Relaxed structures: Bi2InSe4Cl

In Bi2InSe4Cl, every Bi atom was replaced by Sc, As or Sb. Each began in the structure of Bi2InSe4Cl, and the atoms and the lattice relaxed within its symmetry.

Bi2InSe4Cl (C2/m), relaxed in vdW-DF3-opt2 (Quantum ESPRESSO):
{"group": "C2/m", "cell": {"a": 12.883, "b": 4.073, "c": 8.867, "beta": 115.73}, "sites": [["Bi", "4i", 0.2002, 0, 0.7232], ["Cl", "2d", 0, 0.5, 0.5], ["In", "2a", 0, 0, 0], ["Se", "4i", 0.126, 0.5, 0.9399], ["Se", "4i", 0.1629, 0, 0.3222]]}

Bi2InSe4Cl (C2/m), relaxed in r2SCAN (VASP) (doubtful: it relaxed to a cell whose proportions differ from the given one's by over 8%):
{"group": "C2/m", "cell": {"a": 13.2, "b": 4.045, "c": 9.637, "beta": 120.18}, "sites": [["Bi", "4i", 0.1967, 0, 0.7446], ["Cl", "2d", 0, 0.5, 0.5], ["In", "2a", 0, 0, 0], ["Se", "4i", 0.1184, 0.5, 0.9374], ["Se", "4i", 0.1775, 0, 0.306]]}

As2InSe4Cl (C2/m), unstable to distortion according to a learned potential, relaxed in r2SCAN (VASP):
{"group": "C2/m", "cell": {"a": 13.292, "b": 3.799, "c": 9.583, "beta": 122.67}, "sites": [["As", "4i", 0.2097, 0, 0.7645], ["Cl", "2d", 0, 0.5, 0.5], ["In", "2a", 0, 0, 0], ["Se", "4i", 0.1204, 0.5, 0.9375], ["Se", "4i", 0.1998, 0, 0.3108]]}

Sb2InSe4Cl (C2/m), relaxed in vdW-DF3-opt2 (Quantum ESPRESSO):
{"group": "C2/m", "cell": {"a": 12.796, "b": 4.02, "c": 8.806, "beta": 115.6}, "sites": [["Cl", "2d", 0, 0.5, 0.5], ["In", "2a", 0, 0, 0], ["Sb", "4i", 0.2059, 0, 0.7304], ["Se", "4i", 0.1275, 0.5, 0.94], ["Se", "4i", 0.1655, 0, 0.3227]]}
